Relaxed surfaces of Tb2Co2I (P63/mmc)

Miller indices refer to the conventional cell with roughly a = 4.0 Å, c = 17.0 Å. A slab's termination, or an adsorbate's site, needn't be the most stable one. Unless it was free, the lattice is the bulk crystal's, which may come from another functional.

A (0001) slab (4 Co, 2 I and 4 Tb atoms, net moment 1 μB), relaxed in RPBE with the first 5 atoms held:
10
Lattice="4.0009 0 0 -2.0004 3.4649 0 0 0 30.1464" pbc="T T F"
Co 2 1.155 11.996
Co 0 2.31 12.048
Tb 0 0 13.792
I 2 1.155 16.354
Tb 0 0 18.916
I 0 2.31 7.919
Tb 0 0 10.118
Co 2 1.155 20.706
Co 0 2.31 20.692
Tb 0 0 22.396

A (0001) slab with H added as an adsorbate (12 Co, 1 H, 6 I and 12 Tb atoms, net moment 1.9 μB), relaxed in RPBE with the first 21 atoms held:
31
Lattice="0 6.9297 0 -6.0013 3.4649 0 0 0 30.1464" pbc="T T F"
I -4.001 2.31 6.669
I 0 2.31 6.669
I -2 5.775 6.669
Tb 0 0 8.868
Tb -2 3.465 8.868
Tb -4.001 6.93 8.868
Co -2 1.155 10.746
Co -4.001 4.62 10.746
Co 0 4.62 10.746
Co -4.001 2.31 10.798
Co 0 2.31 10.798
Co -2 5.775 10.798
Tb 0 0 12.542
Tb -2 3.465 12.542
Tb -4.001 6.93 12.542
I -2 1.155 15.104
I -4.001 4.62 15.104
I 0 4.62 15.104
Tb 0 0 17.666
Tb -2 3.465 17.666
Tb -4.001 6.93 17.666
Co -2.001 5.775 19.286
Co -2.001 1.158 19.451
Co -4.001 2.31 19.472
Co 0 2.31 19.472
Co -4.004 4.618 19.451
Co -5.999 8.083 19.451
Tb -2.001 3.622 21.181
Tb -3.865 6.851 21.181
Tb -0.137 6.852 21.181
H -2.001 5.775 22.321

A (0001) slab with N added as an adsorbate (12 Co, 6 I, 1 N and 12 Tb atoms, net moment 3.8 μB), relaxed in RPBE with the first 21 atoms held:
31
Lattice="0 6.9297 0 -6.0013 3.4649 0 0 0 30.1464" pbc="T T F"
I -4.001 2.31 6.669
I 0 2.31 6.669
I -2 5.775 6.669
Tb 0 0 8.868
Tb -2 3.465 8.868
Tb -4.001 6.93 8.868
Co -2 1.155 10.746
Co -4.001 4.62 10.746
Co 0 4.62 10.746
Co -4.001 2.31 10.798
Co 0 2.31 10.798
Co -2 5.775 10.798
Tb 0 0 12.542
Tb -2 3.465 12.542
Tb -4.001 6.93 12.542
I -2 1.155 15.104
I -4.001 4.62 15.104
I 0 4.62 15.104
Tb 0 0 17.666
Tb -2 3.465 17.666
Tb -4.001 6.93 17.666
Co -4.001 2.31 19.243
Co -1.926 1.112 19.404
Co -0.074 4.577 19.404
Co -4.001 4.706 19.404
Co 0 2.31 19.496
Co -2 5.775 19.496
Tb -5.791 3.343 21.298
Tb -2.211 3.343 21.298
Tb -4.001 7.173 21.298
N -4.001 2.31 22.068
